Relaxed surfaces of BaSn3Mn3Co8Sb2 (P4/mmm)

Miller indices refer to the conventional cell with roughly a = 4.2 Å, c = 15.6 Å. A slab's termination, or an adsorbate's site, needn't be the most stable one. Unless it was free, the lattice is the bulk crystal's, which may come from another functional.

A (001) slab with Sn2 beyond the crystal's formula (4 Ba, 32 Co, 12 Mn, 8 Sb and 14 Sn atoms), relaxed in r2SCAN:
70
Lattice="5.9913 0 0 0 5.9913 0 0 0 46.6817" pbc="T T F"
Ba 0 2.996 8.281
Sn 2.996 0 9.195
Sb 0 0 9.77
Sb 2.996 2.996 9.77
Co 1.548 1.447 11.182
Co 4.443 1.447 11.182
Co 1.548 4.544 11.182
Co 4.443 4.544 11.182
Sn 0 2.996 12.579
Mn 0 0 12.676
Sn 2.996 0 12.727
Mn 2.996 2.996 12.676
Co 1.478 1.518 14.13
Co 4.513 1.518 14.13
Co 1.478 4.474 14.13
Co 4.513 4.474 14.13
Sn 0 0 15.612
Mn 2.996 0 15.625
Mn 0 2.996 15.615
Sn 2.996 2.996 15.612
Co 1.498 1.498 17.094
Co 4.493 1.498 17.094
Co 1.498 4.493 17.094
Co 4.493 4.493 17.094
Mn 0 0 18.537
Mn 2.996 2.996 18.537
Sn 2.996 0 18.591
Sn 0 2.996 18.588
Co 1.497 1.498 20.028
Co 4.494 1.498 20.028
Co 1.497 4.493 20.028
Co 4.494 4.493 20.028
Sb 0 0 21.385
Sb 2.996 2.996 21.385
Ba 2.996 0 23.34
Ba 0 2.996 23.34
Sb 0 0 25.297
Sb 2.996 2.996 25.297
Co 1.497 1.498 26.654
Co 4.494 1.498 26.654
Co 1.497 4.493 26.654
Co 4.494 4.493 26.654
Mn 0 0 28.145
Sn 2.996 0 28.091
Sn 0 2.996 28.094
Mn 2.996 2.996 28.145
Co 1.498 1.498 29.588
Co 4.493 1.498 29.588
Co 1.498 4.493 29.588
Co 4.493 4.493 29.588
Sn 0 0 31.069
Mn 2.996 0 31.056
Mn 0 2.996 31.066
Sn 2.996 2.996 31.069
Co 1.477 1.518 32.55
Co 4.514 1.518 32.55
Co 1.477 4.473 32.55
Co 4.514 4.473 32.55
Mn 0 0 34.005
Sn 2.996 0 33.952
Mn 2.996 2.996 34.005
Sn 0 2.996 34.102
Co 1.549 1.447 35.499
Co 4.442 1.447 35.499
Co 1.549 4.545 35.499
Co 4.442 4.545 35.499
Sb 0 0 36.911
Sb 2.996 2.996 36.911
Sn 2.996 0 37.488
Ba 0 2.996 38.396

A (001) slab with Sb2 beyond the crystal's formula (4 Ba, 32 Co, 12 Mn, 10 Sb and 12 Sn atoms), relaxed in r2SCAN:
70
Lattice="5.9913 0 0 0 5.9913 0 0 0 46.6817" pbc="T T F"
Ba 0 2.996 8.305
Sb 2.996 0 9.421
Sb 0 0 9.739
Sb 2.996 2.996 9.739
Co 1.557 1.439 11.168
Co 4.435 1.439 11.168
Co 1.557 4.552 11.168
Co 4.435 4.552 11.168
Sn 0 2.996 12.568
Mn 0 0 12.675
Mn 2.996 2.996 12.675
Sn 2.996 0 12.755
Co 1.473 1.522 14.131
Co 4.518 1.522 14.131
Co 1.473 4.469 14.131
Co 4.518 4.469 14.131
Sn 0 0 15.615
Mn 2.996 0 15.632
Mn 0 2.996 15.618
Sn 2.996 2.996 15.615
Co 1.498 1.498 17.096
Co 4.493 1.498 17.096
Co 1.498 4.493 17.096
Co 4.493 4.493 17.096
Mn 0 0 18.539
Mn 2.996 2.996 18.539
Sn 2.996 0 18.595
Sn 0 2.996 18.591
Co 1.497 1.499 20.029
Co 4.494 1.499 20.029
Co 1.497 4.493 20.029
Co 4.494 4.493 20.029
Sb 0 0 21.387
Sb 2.996 2.996 21.387
Ba 2.996 0 23.342
Ba 0 2.996 23.341
Sb 0 0 25.293
Sb 2.996 2.996 25.293
Co 1.497 1.499 26.65
Co 4.494 1.499 26.65
Co 1.497 4.493 26.65
Co 4.494 4.493 26.65
Mn 0 0 28.14
Sn 2.996 0 28.084
Sn 0 2.996 28.088
Mn 2.996 2.996 28.14
Co 1.498 1.498 29.583
Co 4.493 1.498 29.583
Co 1.498 4.493 29.583
Co 4.493 4.493 29.583
Mn 2.996 0 31.048
Sn 0 0 31.064
Mn 0 2.996 31.061
Sn 2.996 2.996 31.064
Co 1.473 1.522 32.548
Co 4.518 1.522 32.548
Co 1.473 4.469 32.548
Co 4.518 4.469 32.548
Sn 2.996 0 33.924
Mn 0 0 34.004
Mn 2.996 2.996 34.004
Sn 0 2.996 34.111
Co 1.557 1.439 35.511
Co 4.435 1.439 35.511
Co 1.557 4.552 35.511
Co 4.435 4.552 35.511
Sb 0 0 36.94
Sb 2.996 2.996 36.94
Sb 2.996 0 37.258
Ba 0 2.996 38.374

A (001) slab with Co8Mn3Sb2Sn5 beyond the crystal's formula (1 Ba, 16 Co, 6 Mn, 4 Sb and 8 Sn atoms), relaxed in r2SCAN:
35
Lattice="4.2365 0 0 0 4.2365 0 0 0 46.6817" pbc="T T F"
Sn 2.118 2.118 9.118
Sb 0 0 9.703
Co 2.118 0 11.158
Co 0 2.118 11.158
Mn 0 0 12.655
Sn 2.118 2.118 12.654
Co 2.118 0 14.125
Co 0 2.118 14.125
Sn 0 0 15.605
Mn 2.118 2.118 15.612
Co 2.118 0 17.086
Co 0 2.118 17.086
Mn 0 0 18.53
Sn 2.118 2.118 18.582
Co 2.118 0 20.02
Co 0 2.118 20.02
Sb 0 0 21.378
Ba 2.118 2.118 23.333
Sb 0 0 25.288
Co 2.118 0 26.646
Co 0 2.118 26.646
Mn 0 0 28.135
Sn 2.118 2.118 28.083
Co 2.118 0 29.579
Co 0 2.118 29.579
Sn 0 0 31.061
Mn 2.118 2.118 31.054
Co 2.118 0 32.54
Co 0 2.118 32.54
Mn 0 0 34.01
Sn 2.118 2.118 34.011
Co 2.118 0 35.507
Co 0 2.118 35.507
Sb 0 0 36.962
Sn 2.118 2.118 37.547

A (001) slab (4 Ba, 32 Co, 12 Mn, 8 Sb and 12 Sn atoms), relaxed in r2SCAN:
68
Lattice="5.9913 0 0 0 5.9913 0 0 0 46.6817" pbc="T T F"
Ba 2.996 0 8.404
Sb 0 0 9.787
Sb 2.996 2.996 9.787
Co 1.441 1.555 11.183
Co 4.55 1.555 11.183
Co 1.441 4.437 11.183
Co 4.55 4.437 11.183
Sn 2.996 0 12.59
Mn 0 0 12.676
Sn 0 2.996 12.717
Mn 2.996 2.996 12.676
Co 1.516 1.479 14.135
Co 4.475 1.479 14.135
Co 1.516 4.512 14.135
Co 4.475 4.512 14.135
Sn 0 0 15.613
Mn 2.996 0 15.62
Mn 0 2.996 15.623
Sn 2.996 2.996 15.613
Co 1.499 1.497 17.094
Co 4.493 1.497 17.094
Co 1.499 4.494 17.094
Co 4.493 4.494 17.094
Mn 0 0 18.539
Mn 2.996 2.996 18.539
Sn 2.996 0 18.592
Sn 0 2.996 18.588
Co 1.496 1.5 20.028
Co 4.495 1.5 20.028
Co 1.496 4.492 20.028
Co 4.495 4.492 20.028
Sb 0 0 21.385
Sb 2.996 2.996 21.385
Ba 2.996 0 23.334
Ba 0 2.996 23.346
Sb 0 0 25.296
Sb 2.996 2.996 25.296
Co 1.5 1.496 26.653
Co 4.492 1.496 26.653
Co 1.5 4.495 26.653
Co 4.492 4.495 26.653
Mn 0 0 28.142
Sn 2.996 0 28.093
Sn 0 2.996 28.089
Mn 2.996 2.996 28.142
Co 1.497 1.499 29.587
Co 4.494 1.499 29.587
Co 1.497 4.493 29.587
Co 4.494 4.493 29.587
Sn 0 0 31.068
Mn 2.996 0 31.058
Mn 0 2.996 31.061
Sn 2.996 2.996 31.068
Co 1.479 1.517 32.546
Co 4.512 1.517 32.546
Co 1.479 4.475 32.546
Co 4.512 4.475 32.546
Mn 0 0 34.005
Sn 2.996 0 33.964
Mn 2.996 2.996 34.005
Sn 0 2.996 34.091
Co 1.555 1.441 35.497
Co 4.437 1.441 35.497
Co 1.555 4.55 35.497
Co 4.437 4.55 35.497
Sb 0 0 36.893
Sb 2.996 2.996 36.893
Ba 0 2.996 38.277
